Relaxed surfaces of NiPt (R-3m)

Miller indices refer to the conventional cell with roughly a = 2.6 Å, c = 25.8 Å. A slab's termination, or an adsorbate's site, needn't be the most stable one. Unless it was free, the lattice is the bulk crystal's, which may come from another functional.

A (0001) slab (4 Ni and 4 Pt atoms, net moment 4.3 μB), relaxed in r2SCAN:
8
Lattice="2.6829 0 0 -1.3414 2.3234 0 0 0 28.8266" pbc="T T F"
Pt 0 0 7.118
Ni 0 1.549 9.205
Ni 1.341 0.774 11.076
Pt 0 0 13.189
Pt 0 1.549 15.638
Ni 1.341 0.774 17.75
Ni 0 0 19.621
Pt 0 1.549 21.709

A (0001) slab with F added as an adsorbate (1 F, 28 Ni and 28 Pt atoms, net moment 31.2 μB), relaxed in r2SCAN with the first 28 atoms held:
57
Lattice="-1.3414 6.9703 0 -6.7071 2.3234 0 0 0 28.8266" pbc="T T F"
Pt 0 0 5.868
Pt -4.024 2.323 5.868
Pt -1.341 2.323 5.868
Pt -5.366 4.647 5.868
Pt -2.683 4.647 5.868
Pt -6.707 6.97 5.868
Pt -4.024 6.97 5.868
Ni -2.683 1.549 7.955
Ni -6.707 3.872 7.955
Ni -4.024 3.872 7.955
Ni -1.341 3.872 7.955
Ni -5.366 6.196 7.955
Ni -2.683 6.196 7.955
Ni -6.707 8.519 7.955
Ni -1.341 0.774 9.826
Ni -5.366 3.098 9.826
Ni -2.683 3.098 9.826
Ni -6.707 5.421 9.826
Ni -4.024 5.421 9.826
Ni -1.341 5.421 9.826
Ni -5.366 7.745 9.826
Pt 0 0 11.939
Pt -4.024 2.323 11.939
Pt -1.341 2.323 11.939
Pt -5.366 4.647 11.939
Pt -2.683 4.647 11.939
Pt -6.707 6.97 11.939
Pt -4.024 6.97 11.939
Pt -2.683 1.55 14.392
Pt -6.707 3.872 14.396
Pt -4.025 3.872 14.391
Pt -1.341 3.872 14.391
Pt -5.365 6.195 14.392
Pt -2.683 6.197 14.391
Pt -6.708 8.519 14.392
Ni -1.349 0.776 16.511
Ni -5.363 3.091 16.511
Ni -2.68 3.101 16.506
Ni -6.702 5.427 16.511
Ni -4.023 5.418 16.506
Ni -1.345 5.422 16.506
Ni -5.366 7.745 16.507
Ni -4.014 2.325 18.389
Ni -1.309 2.307 18.396
Ni -6.71 2.36 18.396
Ni -5.396 4.627 18.396
Ni -2.683 4.647 18.391
Ni -6.713 6.979 18.389
Ni -4.028 6.961 18.389
Pt -2.689 1.546 20.465
Pt -6.707 3.872 20.5
Pt -4.017 3.874 20.467
Pt -1.347 3.877 20.467
Pt -5.365 6.203 20.465
Pt -2.685 6.189 20.467
Pt -6.701 8.515 20.465
F -6.707 3.872 22.508

A (0001) slab with F added as an adsorbate (1 F, 28 Ni and 28 Pt atoms, net moment 31.2 μB), relaxed in r2SCAN with the first 28 atoms held:
57
Lattice="-1.3414 6.9703 0 -6.7071 2.3234 0 0 0 28.8266" pbc="T T F"
Pt 0 0 5.868
Pt -4.024 2.323 5.868
Pt -1.341 2.323 5.868
Pt -5.366 4.647 5.868
Pt -2.683 4.647 5.868
Pt -6.707 6.97 5.868
Pt -4.024 6.97 5.868
Ni -2.683 1.549 7.955
Ni -6.707 3.872 7.955
Ni -4.024 3.872 7.955
Ni -1.341 3.872 7.955
Ni -5.366 6.196 7.955
Ni -2.683 6.196 7.955
Ni -6.707 8.519 7.955
Ni -1.341 0.774 9.826
Ni -5.366 3.098 9.826
Ni -2.683 3.098 9.826
Ni -6.707 5.421 9.826
Ni -4.024 5.421 9.826
Ni -1.341 5.421 9.826
Ni -5.366 7.745 9.826
Pt 0 0 11.939
Pt -4.024 2.323 11.939
Pt -1.341 2.323 11.939
Pt -5.366 4.647 11.939
Pt -2.683 4.647 11.939
Pt -6.707 6.97 11.939
Pt -4.024 6.97 11.939
Pt -2.68 1.551 14.405
Pt -6.705 3.872 14.397
Pt -4.019 3.872 14.383
Pt -1.338 3.872 14.403
Pt -5.363 6.196 14.379
Pt -2.681 6.197 14.39
Pt -6.704 8.52 14.399
Ni -1.322 0.754 16.51
Ni -5.329 3.116 16.508
Ni -2.707 3.114 16.511
Ni -6.671 5.443 16.506
Ni -4.04 5.418 16.501
Ni -1.363 5.447 16.513
Ni -5.369 7.692 16.512
Ni -6.683 2.336 18.392
Ni -3.991 2.284 18.395
Ni -1.37 2.309 18.379
Ni -5.366 4.648 18.407
Ni -2.694 4.657 18.391
Ni -6.724 6.97 18.393
Ni -4.01 7.004 18.404
Pt -2.676 1.549 20.5
Pt -6.697 3.876 20.467
Pt -4.025 3.876 20.467
Pt -1.337 3.878 20.464
Pt -5.362 6.19 20.468
Pt -2.672 6.191 20.469
Pt -6.708 8.517 20.47
F -2.663 1.576 22.51

A (0001) slab with F added as an adsorbate (1 F, 28 Ni and 28 Pt atoms, net moment 31.5 μB), relaxed in r2SCAN with the first 28 atoms held:
57
Lattice="-1.3414 6.9703 0 -6.7071 2.3234 0 0 0 28.8266" pbc="T T F"
Pt 0 0 5.868
Pt -4.024 2.323 5.868
Pt -1.341 2.323 5.868
Pt -5.366 4.647 5.868
Pt -2.683 4.647 5.868
Pt -6.707 6.97 5.868
Pt -4.024 6.97 5.868
Ni -2.683 1.549 7.955
Ni -6.707 3.872 7.955
Ni -4.024 3.872 7.955
Ni -1.341 3.872 7.955
Ni -5.366 6.196 7.955
Ni -2.683 6.196 7.955
Ni -6.707 8.519 7.955
Ni -1.341 0.774 9.826
Ni -5.366 3.098 9.826
Ni -2.683 3.098 9.826
Ni -6.707 5.421 9.826
Ni -4.024 5.421 9.826
Ni -1.341 5.421 9.826
Ni -5.366 7.745 9.826
Pt 0 0 11.939
Pt -4.024 2.323 11.939
Pt -1.341 2.323 11.939
Pt -5.366 4.647 11.939
Pt -2.683 4.647 11.939
Pt -6.707 6.97 11.939
Pt -4.024 6.97 11.939
Pt -2.681 1.549 14.398
Pt -6.708 3.871 14.398
Pt -4.024 3.872 14.374
Pt -1.341 3.873 14.395
Pt -5.366 6.196 14.395
Pt -2.684 6.197 14.398
Pt -6.707 8.519 14.395
Ni -1.341 0.774 16.506
Ni -5.316 3.126 16.505
Ni -2.732 3.127 16.505
Ni -6.708 5.428 16.51
Ni -4.025 5.364 16.505
Ni -1.335 5.419 16.51
Ni -5.371 7.741 16.51
Ni -6.688 2.334 18.371
Ni -3.992 2.299 18.426
Ni -1.36 2.334 18.371
Ni -5.403 4.631 18.426
Ni -2.677 4.687 18.426
Ni -4.024 6.948 18.371
Ni -6.707 6.97 18.392
Pt -2.688 1.548 20.464
Pt -6.705 3.877 20.464
Pt -4.024 3.872 20.479
Pt -1.341 3.875 20.469
Pt -5.368 6.195 20.469
Pt -2.68 6.192 20.464
Pt -6.705 8.517 20.469
F -1.341 0.774 22.291
